Relaxed surfaces of CsAsS6 (Pmn21)

Miller indices refer to the conventional cell with roughly a = 7.5 Å, b = 8.1 Å, c = 7.5 Å. A slab's termination, or an adsorbate's site, needn't be the most stable one. Unless it was free, the lattice is the bulk crystal's, which may come from another functional.

A (113) slab (10 As, 10 Cs and 60 S atoms), relaxed in r2SCAN+rVV10 with the first 33 atoms held:
80
Lattice="11.0835 0 0 4.2077 18.1825 0 0 0 28.9466" pbc="T T F"
As 1.421 2.351 12.424
S 6.445 17.292 12.429
Cs 8.236 1.204 12.736
S 4.884 4.598 12.737
S 10.617 7.364 12.687
Cs 5.396 9.792 12.963
S 13.209 15.75 13.005
S 13.846 12.582 13.236
S 6.298 5.911 13.463
As 12.211 8.798 13.618
S 3.544 14.427 13.722
S 10.054 16.689 13.831
S 7.907 4.687 13.895
S 2.689 7.362 13.937
S 10.822 13.392 14.07
S 4.101 3.742 14.442
S 12.431 12.258 14.702
As 11.615 15.499 14.697
S 5.52 2.329 14.96
Cs 7.346 14.351 15.009
S 15.078 17.745 15.01
Cs 11.383 4.757 15.236
S 8.112 10.715 15.279
S 8.748 7.547 15.509
S 1.201 0.877 15.736
As 7.114 3.764 15.891
S 9.531 9.393 15.996
S 4.957 11.654 16.104
S 8.675 2.327 16.21
S 7.018 17.835 16.169
S 5.725 8.357 16.343
S 14.296 16.89 16.715
S 7.334 7.223 16.975
S 4.025 14.483 7.313
S 5.512 15.787 7.909
S 9.099 4.076 7.976
S 8.315 7.203 8.307
Cs 0.513 1.375 8.636
S 9.883 5.894 8.57
Cs 7.016 10.75 8.704
S 6.882 14.597 8.897
S 14.083 13.968 9.03
S 6.173 4.633 9.336
S 7.864 3.485 9.529
S 5.409 7.912 9.875
S 4.179 12.595 10.01
As 7.078 6.614 10.239
S 10.105 9.554 10.314
S 3.032 2.566 10.704
Cs 2.327 6.222 10.695
As 5.733 14.117 10.915
S 7.794 17.576 10.886
S 11.531 10.903 10.968
Cs 10.316 14.659 11
S 4.478 1.207 11.297
S 10.996 3.467 11.384
S 13.079 9.68 11.568
S 7.233 12.744 11.592
S 0.609 0.229 11.846
S 9.261 8.783 12.038
As 6.496 10.482 17
S 9.942 12.733 17.279
S 4.607 15.477 17.27
S 3.047 5.777 17.528
Cs 2.306 9.554 17.581
Cs 10.453 17.941 17.672
S 3.627 2.61 17.847
S 11.27 14.214 17.867
S 11.062 6.792 17.953
S 7.91 15.507 18.244
As 6.286 16.874 18.186
S 4.464 4.458 18.25
S 12.995 13.217 18.364
S 11.653 3.517 18.6
As 1.349 5.672 19.142
S 9.273 11.936 19.053
S 2.144 2.374 19.265
S 10.799 10.722 19.707
As 12.417 12.262 20.489
S 2.946 10.925 20.635

A (311) slab (10 As, 10 Cs and 60 S atoms), relaxed in r2SCAN+rVV10 with the first 33 atoms held:
80
Lattice="11.0604 0 0 -4.1239 18.1594 0 0 0 29.6003" pbc="T T F"
As 1.593 8.874 12.359
Cs 5.058 0.735 12.787
S -2.094 13.989 12.751
Cs -1.935 10.316 13.015
S 6.256 5.62 13.229
S -0.651 15.273 13.489
As 1.275 2.429 13.557
S 7.847 6.874 13.644
S 2.967 7.516 13.675
S -3.867 17.423 13.897
S 6.23 12.381 13.954
S 3.043 3.536 14.06
S 6.752 3.879 14.216
S 4.41 8.916 14.157
S 1.848 0.401 14.568
As 7.592 13.89 14.64
S 0.479 14.061 14.718
S 8.029 0.846 15.032
Cs -0.004 5.751 15.067
Cs 4.064 15.332 15.295
S 1.194 10.636 15.51
S 9.472 2.13 15.77
As 7.274 7.445 15.838
S 2.785 11.89 15.925
S -2.094 12.532 15.956
S 6.256 4.28 16.178
S 1.169 17.397 16.234
S 9.042 8.552 16.341
S -0.651 13.932 16.438
S 1.691 8.895 16.497
S 7.847 5.417 16.849
As 6.654 0.747 16.92
S 10.602 0.918 16.998
S 8.032 3.976 7.964
S 1.67 13.715 7.963
S 9.71 5.135 8.296
S 2.982 15.061 8.839
Cs 8.144 0.573 8.95
S 1.962 11.961 9.001
S -0.197 4.042 9.605
S 5.442 2.72 9.779
As 6.901 4.275 10.013
S 2.961 8.97 10.424
S 1.008 12.273 10.801
S 0.279 0.59 10.899
Cs 3.145 5.315 10.932
Cs 5.719 13.835 10.872
As 1.919 15.489 10.892
S 4.451 10.203 11.152
S 1.868 1.832 11.334
S 8.333 3.054 11.372
S 9.954 4.333 11.439
S 0.199 7.398 11.725
S 3.573 16.553 11.765
S 2.316 13.436 11.89
S -3.402 17.011 11.927
S 5.545 9.01 12.435
S 2.936 5.896 17.399
Cs 6.036 10.738 17.439
Cs 3.136 2.234 17.646
S 7.191 15.389 18.002
As 2.299 12.459 18.14
S 0.277 4.156 18.183
S 4.434 7.091 18.186
S 3.915 17.549 18.215
S -2.337 16.758 18.254
S 4.07 13.61 18.45
S 1.268 9.316 18.469
S 9.492 0.774 18.718
S 7.887 13.726 19.019
S 2.867 10.435 19.136
As 1.406 5.668 19.183
S 5.438 5.836 19.476
Cs 1.023 15.726 19.496
S 2.737 4.299 20.537
As -2.591 17.443 20.508
S 3.386 0.312 20.595
S 7.587 14.173 21.002
S 4.181 5.66 21.095
S -1.918 15.42 21.519

A (311) slab (16 As, 16 Cs and 96 S atoms), relaxed in r2SCAN+rVV10 with the first 36 atoms held:
128
Lattice="11.0604 0 0 -4.1239 18.1594 0 0 0 36.4424" pbc="T T F"
S 9.472 2.13 15.77
As 7.274 7.445 15.838
S 2.785 11.89 15.925
S -2.094 12.532 15.956
S 6.256 4.28 16.178
S 1.169 17.397 16.234
S 9.042 8.552 16.341
S -0.651 13.932 16.438
S 1.691 8.895 16.497
S 7.847 5.417 16.849
As 6.654 0.747 16.92
S 10.602 0.918 16.998
S 2.967 5.862 17.313
Cs 5.995 10.767 17.348
Cs 3.126 2.189 17.576
S 7.193 15.653 17.79
S 4.41 7.146 18.051
As 2.213 12.461 18.118
S -2.276 16.906 18.206
S 3.905 17.548 18.237
S 0.231 4.254 18.515
S 1.194 9.296 18.458
S 3.98 13.568 18.622
S 9.472 0.789 18.719
S 7.69 13.911 18.778
S 2.785 10.433 19.13
As 1.593 5.763 19.201
S 5.541 5.934 19.279
S -2.094 10.878 19.594
Cs 0.934 15.783 19.629
Cs 9.125 7.205 19.857
S 6.256 2.509 20.071
S -0.651 12.162 20.332
As -2.848 17.477 20.399
S 7.847 3.763 20.487
S 2.967 4.405 20.517
S 1.761 13.754 7.762
S 9.691 4.89 7.99
S 8.004 3.714 8.162
S 2.02 11.906 8.622
S 2.862 15.044 8.954
S -0.004 4.041 9.274
Cs 8.214 0.489 9.739
S 0.765 0.445 10.019
As 7.176 4.423 10.246
S 3.083 8.839 10.253
S 0.822 11.964 10.3
S 4.806 9.958 10.401
S 5.696 2.882 10.45
As 1.543 15.178 10.903
Cs 5.414 13.592 10.973
S -3.245 16.778 10.987
S 1.956 1.701 11.139
S -0.644 4.656 11.145
Cs 3.122 5.308 11.32
S 8.819 3.431 11.59
S 1.914 13.017 11.694
S 5.994 8.965 11.774
S 3.067 16.176 12.054
S 0.534 7.784 12.167
As 2.04 9.295 12.327
S -2.034 13.919 12.697
S 6.717 17.06 12.727
Cs 4.792 0.66 13.113
As 0.709 2.036 13.122
S 6.282 5.605 13.209
Cs -1.778 10.268 13.228
S -0.581 15.196 13.437
S 7.896 6.811 13.637
S 5.105 9.37 13.598
S 3.496 8.084 13.67
S -3.072 18.052 14.004
S 2.294 3.098 14.104
S 6.237 12.436 14.065
S 6.703 3.847 14.222
As 7.676 13.926 14.636
S 0.503 14.005 14.731
S 8.051 0.834 14.999
Cs -0.002 5.732 15.21
S 1.2 10.627 15.491
Cs 4.081 15.325 15.478
S 6.213 9.297 20.73
S 7.227 14.316 20.745
S 3.048 0.445 20.801
S 4.403 5.806 20.994
S 6.767 0.778 21.089
S -2.238 15.451 21.392
As 7.593 10.757 21.496
S 0.479 10.921 21.548
S 3.921 15.949 21.981
Cs 0.007 2.716 22.071
Cs 4.091 12.238 22.197
S 1.109 7.343 22.435
As 7.278 4.352 22.698
S -2.096 9.356 22.746
S 5.456 17.13 22.718
S 2.622 8.706 22.817
S 6.305 1.224 23.046
S 1.213 14.337 22.998
S 8.991 5.576 23.053
S -0.666 10.76 23.248
S 1.771 5.653 23.441
S 7.888 2.349 23.735
As 2.565 15.772 23.864
S 6.534 15.788 23.872
Cs 5.959 7.672 24.164
S 3.023 2.7 24.316
Cs -0.972 17.193 24.447
S 7.152 12.125 24.884
As 2.199 9.248 25.047
S 0.325 0.969 25.064
S 4.511 3.883 25.141
S -2.387 13.513 25.101
S 3.92 14.328 25.096
S 3.94 10.466 25.277
S 1.364 6.061 25.413
S 5.432 15.648 25.597
S 7.883 10.473 25.89
S 2.911 7.272 26.039
As 1.494 2.426 26.098
Cs 0.973 12.553 26.255
S 5.521 2.594 26.391
S 2.823 1.012 27.404
As -2.614 14.203 27.354
S -0.782 15.271 27.401
S 7.618 10.924 27.879
S 4.263 2.361 28.001
S -1.891 12.19 28.358

A (120) slab (6 As, 6 Cs and 36 S atoms), relaxed in r2SCAN+rVV10 with the first 26 atoms held:
48
Lattice="7.4821 0 0 0 17.0975 0 0 0 31.2745" pbc="T T F"
Cs 0.949 16.715 12.594
As 1.136 12.296 12.861
S 4.578 16.43 13.119
S 3.548 9.618 13.314
S 3.439 5.665 13.515
S 7.18 13.584 14.178
S 7.289 9.631 14.379
S 0.837 2.818 14.574
As 4.877 6.953 14.832
Cs 4.69 2.534 15.1
S 3.439 8.76 15.192
S 3.548 13.378 15.352
S 6.087 10.85 15.529
S 2.345 15.007 15.745
S 7.289 12.479 15.923
S 7.18 0 16.082
Cs 0.949 6.226 16.175
As 1.136 1.806 16.442
S 4.578 5.941 16.7
S 3.548 16.226 16.895
S 3.439 12.273 17.096
S 7.18 3.094 17.759
S 7.289 16.239 17.96
S 0.837 9.427 18.155
As 4.877 13.562 18.413
Cs 4.69 9.142 18.681
S 3.376 0.262 8.229
S 2.174 1.846 8.731
S 3.364 3.086 9.858
S 3.432 16.2 9.945
S 0.84 13.387 11.051
As 4.878 0.367 11.258
Cs 4.674 13.068 11.647
S 3.442 2.141 11.697
S 3.569 6.743 11.756
S 2.398 8.399 12.112
S 7.196 10.469 12.492
S 3.455 15.388 18.783
S 6.139 0.361 19.162
S 7.31 2.016 19.519
S 7.183 6.619 19.578
Cs 0.933 12.789 19.628
As 1.137 8.392 20.017
S 4.581 12.47 20.224
S 7.173 9.657 21.329
S 7.105 5.674 21.416
S 5.915 6.913 22.543
S 7.117 8.498 23.046

A (101) slab (4 As, 4 Cs and 24 S atoms), relaxed in r2SCAN+rVV10 with the first 8 atoms held:
32
Lattice="8.1456 0 0 0 10.6054 0 0 0 26.9853" pbc="T T F"
Cs 7.739 3.284 13.493
Cs 0.407 8.587 13.493
S 2.478 0.986 14.016
S 5.668 6.288 14.016
S 4.538 0.963 14.192
S 3.608 6.266 14.192
S 3.177 4.27 14.483
S 4.968 9.573 14.483
S 3.319 1.156 8.071
S 4.065 6.402 8.081
S 2.528 9.88 8.345
S 4.925 4.577 8.513
S 2.062 6.181 8.518
S 5.307 0.965 8.602
Cs 7.022 8.33 8.976
S 2.313 9.737 10.394
S 4.953 4.495 10.582
As 2.193 6.22 10.842
As 5.11 0.906 10.93
S 3.001 4.045 11.093
S 4.211 9.34 11.104
S 0.105 5.915 11.24
S 7.154 0.385 11.333
S 0.18 5.822 16.048
S 7.972 0.623 16.1
As 1.956 0.681 16.277
As 6.219 6.102 16.285
S 3.553 4.02 16.496
S 2.483 9.038 16.52
S 4.539 9.278 16.47
S 5.604 3.827 16.572
Cs 0.439 3.253 18.267
